Triclinic BeCu2SnSeS3 from first principles

BeCu2SnSeS3 was modelled from BeCu2SnSe4 (I-4; itself a constructed crystal) by replacing 75% of the Se by S in an ordered pattern.

How was it computed?
HSE06: hybrid DFT (our DFT code), gave the structure
G0W0@r2SCAN: many-body GW (VASP), at the HSE06 geometry
r2SCAN: meta-GGA DFT (our DFT code), relaxed for itself

Computing times, on virtual CPUs of a shared AMD EPYC server
Method | k-points | One run
HSE06 (our DFT code) | 3×3×3 | 84 s on 1 CPU
r2SCAN (our DFT code) | 6×6×6 | 3.3 min on 1 CPU
DD-RSH-CAM (our DFT code) | 3×3×3 | 76 s on 1 CPU
G0W0@r2SCAN (VASP) | 3×3×3 | not given
evGW@r2SCAN (VASP) | 3×3×3 | not given
One run is the wall time to compute the 8-atom cell from scratch, at fixed geometry with those k-points, plus any analysis of its bands, orbitals and charges, which differs between methods. One run of DD-RSH-CAM (our DFT code) leaves out the run for its permittivity. Semilocal runs correct the energies, forces and stresses of HSE06 (our DFT code) for a coarse k-mesh, and a single run's time leaves them out.

The G0W0@r2SCAN gap is rough, as its basis and k-mesh aren't fully converged. The formation energy's elemental references include the S8 molecule. The HSE06 k-mesh is coarse, which can put its gap about 0.05 eV off.

Where are the atoms?
The crystal is triclinic (P1). Its primitive cell in extended XYZ format, in Å:
8
Lattice="-2.6907 2.7038 5.2763 2.7312 -2.6892 5.2894 2.6934 2.6919 -5.269" pbc="T T T"
Be 2.67 2.636 -0.023
Cu 0.077 0.051 -0.055
Cu 2.663 0.07 2.734
S 1.308 -1.232 4.089
S 1.5 1.382 1.214
S 1.42 3.9 -1.192
Se 1.235 1.338 6.481
Sn 0.042 2.673 2.656

What does the calculation predict?
Band gap (eV): HSE06 gives 1.68, G0W0@r2SCAN gives 1.23, r2SCAN gives 0.75
Formation energy (eV/atom): HSE06 gives −0.608, r2SCAN gives −0.598
Volume per atom (Å³): HSE06 gives 19.33, r2SCAN gives 19.12
Harmonic-mean electron mass (m_e): r2SCAN gives 0.180

In HSE06 the gap is direct. evGW@r2SCAN tends to overestimate gaps. The self-consistent evGW@r2SCAN in the program VASP gives a band gap of 1.50 eV.

What is known of its stability?
At 0 K, HSE06 finds no imaginary vibration at the zone centre. Its HSE06 energy of mixing from BeCu2SnSe4 and BeCu2SnS4 in the I-4 structure is +5 meV/atom.